Relaxed surfaces of Mg4As2O (I4/mmm)

Miller indices refer to the conventional cell with roughly a = 4.1 Å, c = 13.7 Å. A slab's termination, or an adsorbate's site, needn't be the most stable one. Unless it was free, the lattice is the bulk crystal's, which may come from another functional.

A (001) slab (4 As, 8 Mg and 2 O atoms), relaxed in r2SCAN+rVV10:
14
Lattice="4.0793 0 0 0 4.0793 0 0 0 25.8069" pbc="T T F"
Mg 0 0 7.243
As 2.04 2.04 7.436
O 0 0 9.427
Mg 2.04 0 9.446
Mg 0 2.04 9.446
As 2.04 2.04 11.384
Mg 0 0 11.789
Mg 2.04 2.04 14.018
As 0 0 14.423
Mg 2.04 0 16.361
Mg 0 2.04 16.361
O 2.04 2.04 16.38
As 0 0 18.371
Mg 2.04 2.04 18.564

A (101) slab (8 As, 16 Mg and 4 O atoms), relaxed in r2SCAN+rVV10 with the first 11 atoms held:
28
Lattice="4.0793 0 0 -2.0396 7.1663 0 0 0 29.3053" pbc="T T F"
Mg 0 1.052 11.728
As 0 3.582 12.479
Mg 2.04 5.425 13.026
As 2.04 0.101 13.573
Mg 2.04 2.631 14.324
Mg 0 4.844 14.981
O 2.04 4.844 14.981
Mg 2.04 7.057 15.638
As 0 2.421 16.389
Mg 2.04 4.264 16.936
As 0 6.106 17.484
Mg 0 7.14 7.246
O 0 0.392 7.264
Mg 0 2.133 8.29
As 0 4.731 8.524
Mg 2.04 6.394 8.998
As 2.04 1.274 9.751
Mg 2.04 3.84 10.428
Mg 0 5.997 11.05
O 2.04 6.012 11.057
Mg 2.04 1.52 18.169
O 2.04 3.562 18.863
Mg 0 3.681 18.941
Mg 2.04 5.854 19.565
As 0 1.294 20.424
Mg 2.04 3.265 20.987
As 0 4.858 21.369
Mg 2.04 0.139 21.493

A (103) slab (16 As, 32 Mg and 8 O atoms), relaxed in r2SCAN+rVV10:
56
Lattice="8.1586 0 0 -2.0396 9.1998 0 0 0 26.5047" pbc="T T F"
Mg -0.001 1.537 7.392
Mg 4.081 4.205 7.65
Mg -0.003 4.367 7.783
As 2.04 2.793 8.08
As 6.118 2.796 8.079
Mg 2.155 0.055 8.732
Mg 6.009 0.054 8.703
O -0.015 0.188 8.768
As 4.077 6.379 8.946
O 4.089 0.145 8.985
As -0.001 6.5 8.98
Mg 6.099 7.765 10.019
Mg 2.06 7.713 10.089
Mg 2.044 4.707 10.197
Mg 6.116 4.77 10.204
Mg 4.085 1.538 10.414
Mg -0.003 1.556 10.443
As 2.011 0.104 11.529
As 6.148 0.088 11.531
Mg -0.006 6.527 11.714
Mg 4.085 6.502 11.724
O 2.044 6.576 11.825
O 6.115 6.554 11.786
As 0.003 3.729 11.915
As 4.077 3.712 11.906
Mg 6.13 5.131 13.249
Mg 2.035 8.236 13.182
Mg 6.124 8.248 13.159
Mg 2.035 2.013 13.345
Mg 6.124 2.024 13.323
Mg 2.028 5.129 13.256
As -0.003 6.531 14.589
As 4.082 6.549 14.599
O 2.044 3.706 14.719
O 6.114 3.684 14.679
Mg 0.006 3.733 14.791
Mg 4.074 3.758 14.781
As 0.028 0.956 14.976
As 4.05 0.972 14.974
Mg 0.003 8.704 16.061
Mg 4.073 8.723 16.091
Mg 2.042 5.49 16.301
Mg 6.115 5.553 16.307
Mg 6.099 2.547 16.415
Mg 2.06 2.495 16.486
O 6.109 0.916 17.52
As 0.001 3.76 17.525
As 4.082 3.881 17.559
O 2.055 0.872 17.737
Mg -0.115 1.005 17.773
Mg 4.189 1.006 17.802
As 2.04 7.465 18.425
As 6.118 7.468 18.425
Mg 0.003 5.893 18.721
Mg 4.078 6.055 18.855
Mg 0.001 8.723 19.113

A (110) slab (8 As, 16 Mg and 4 O atoms), relaxed in r2SCAN+rVV10:
28
Lattice="5.769 0 0 -2.8845 6.8699 0 0 0 25.858" pbc="T T F"
Mg 1.776 0 7.517
O 0.111 0 8.61
As 2.868 2.032 8.551
As -0.017 4.838 8.551
Mg -0.039 2.229 8.783
Mg 2.846 4.641 8.783
Mg 4.174 0 9.759
Mg 1.317 0 10.221
Mg 2.867 2.287 11.447
Mg -0.017 4.583 11.447
O 2.87 0 11.471
As -0.035 1.939 11.517
As 2.85 4.93 11.517
Mg 4.389 0 12.807
Mg 1.504 0 13.051
As 2.85 1.939 14.341
As -0.035 4.93 14.341
O 5.755 0 14.387
Mg -0.017 2.287 14.411
Mg 2.867 4.583 14.411
Mg 4.201 0 15.637
Mg 1.29 0 16.099
Mg 2.846 2.229 17.075
Mg -0.039 4.641 17.075
O 2.995 0 17.248
As -0.017 2.032 17.307
As 2.868 4.838 17.307
Mg 4.66 0 18.341
